Relaxed structures: Fm-3m NaBr(100) on Amm2 BaTiO3(100)

1 cell of NaBr(100) on 1 of BaTiO3(100), with [01-1] along [011]; the film is strained by −3.5% and −3.8% in the plane and +1.5% along its normal. The learned potential PET-MAD placed the film on the substrate, for up to three pairs of terminations. DFT then relaxed up to 6 Å on each side of the interface, with the rest of the substrate held and the rest of the film rigid, and the same atoms of each slab alone.

The interface (5 Ba, 7 Br, 7 Na, 15 O and 5 Ti atoms), relaxed in r2SCAN+rVV10:
39
Lattice="4.0134 0 0 0.0106 4.0134 0 0 0 51.84" pbc="T T F"
O 2.067 2.065 6.746
Ba 0.015 4.011 6.793
Ti 1.984 1.973 8.638
O 2.048 0.068 8.653
O 0.071 2.046 8.653
Ba 0.006 0.003 10.69
O 2.067 2.062 10.681
O 2.055 0.081 12.651
Ti 1.97 1.965 12.651
O 0.087 2.055 12.651
Ba 0.005 0.005 14.637
O 2.067 2.062 14.637
O 2.055 0.081 16.623
Ti 1.97 1.965 16.623
O 0.087 2.055 16.623
Ba 0.005 0.005 18.608
O 2.067 2.062 18.608
O 2.057 0.092 20.591
Ti 1.959 1.954 20.586
O 0.098 2.057 20.591
Ba 0.002 0.002 22.611
O 2.077 2.071 22.576
Ti 1.945 1.94 24.508
O 2.074 0.119 24.562
O 0.124 2.073 24.562
Na 0.051 0.051 26.379
Br 2.102 2.096 27.159
Br 0.079 0.079 30.032
Na 2.09 2.085 30.169
Na 0.081 0.081 33.085
Br 2.093 2.088 33.085
Br 0.081 0.081 36.074
Na 2.093 2.088 36.074
Na 0.081 0.081 39.063
Br 2.093 2.088 39.063
Br 0.085 0.08 42.031
Na 2.1 2.089 42.073
Na 0.085 0.079 44.963
Br 2.097 2.084 45.119

The strained slab of Fm-3m NaBr(100) alone (7 Br and 7 Na atoms), relaxed in r2SCAN+rVV10:
14
Lattice="4.0134 0 0 0.0106 4.0134 0 0 0 32" pbc="T T F"
Br 2.092 2.076 6.955
Na 0.081 0.069 7.117
Br 0.083 0.075 10.041
Na 2.098 2.083 9.996
Na 0.075 0.079 13.011
Br 2.087 2.085 13.011
Br 0.075 0.079 15.999
Na 2.087 2.085 15.999
Na 0.075 0.079 18.988
Br 2.087 2.085 18.988
Br 0.079 0.077 21.956
Na 2.094 2.086 21.999
Na 0.079 0.076 24.889
Br 2.091 2.081 25.044

The interface (5 Ba, 7 Br, 7 Na, 15 O and 5 Ti atoms), relaxed in r2SCAN+rVV10:
39
Lattice="4.0134 0 0 0.0106 4.0134 0 0 0 53.76" pbc="T T F"
O 2.101 0.146 7.438
O 0.157 2.097 7.437
Ti 1.956 1.95 7.558
Ba 0.008 0.006 9.355
O 2.075 2.068 9.437
O 2.066 0.1 11.424
Ti 1.951 1.947 11.44
O 0.108 2.064 11.423
Ba 0.005 0.005 13.405
O 2.067 2.062 13.405
O 2.055 0.081 15.39
Ti 1.97 1.965 15.39
O 0.087 2.055 15.39
Ba 0.005 0.005 17.376
O 2.067 2.062 17.376
O 2.055 0.081 19.362
Ti 1.97 1.965 19.362
O 0.087 2.055 19.362
Ba 0.007 0.007 21.323
O 2.065 2.06 21.341
O 2.045 0.068 23.346
O 0.075 2.045 23.346
Ti 1.982 1.978 23.373
Ba 0.007 0.008 25.193
O 2.061 2.054 25.301
Na 2.042 2.032 27.957
Br 0.03 0.025 28.418
Br 2.038 2.024 31.282
Na 0.026 0.017 31.373
Br 0.025 0.012 34.316
Na 2.037 2.019 34.316
Na 0.025 0.012 37.305
Br 2.037 2.019 37.305
Br 0.025 0.012 40.294
Na 2.037 2.019 40.294
Na 0.031 0.013 43.304
Br 2.041 2.017 43.262
Na 2.041 2.016 46.194
Br 0.028 0.009 46.35
